Relaxed surfaces of InPSi2 (Pmn21)

Miller indices refer to the conventional cell with roughly a = 4.0 Å, b = 8.1 Å, c = 5.7 Å. A slab's termination, or an adsorbate's site, needn't be the most stable one. Unless it was free, the lattice is the bulk crystal's, which may come from another functional.

A (010) slab (4 In, 4 P and 8 Si atoms), relaxed in r2SCAN+rVV10:
16
Lattice="3.9564 0 0 0 5.6811 0 0 0 28.1549" pbc="T T F"
P 0 1.148 6.96
In 1.978 2.601 7.559
Si 0 0.24 9.045
Si 1.978 4.592 9.214
Si 0 1.717 10.911
Si 1.978 3.055 11.024
In 0 0.084 12.923
P 1.978 4.169 12.99
P 0 1.328 15.164
In 1.978 2.925 15.232
Si 0 0.215 17.131
Si 1.978 4.557 17.244
Si 0 1.752 18.941
Si 1.978 3.081 19.109
In 0 5.442 20.596
P 1.978 3.989 21.195
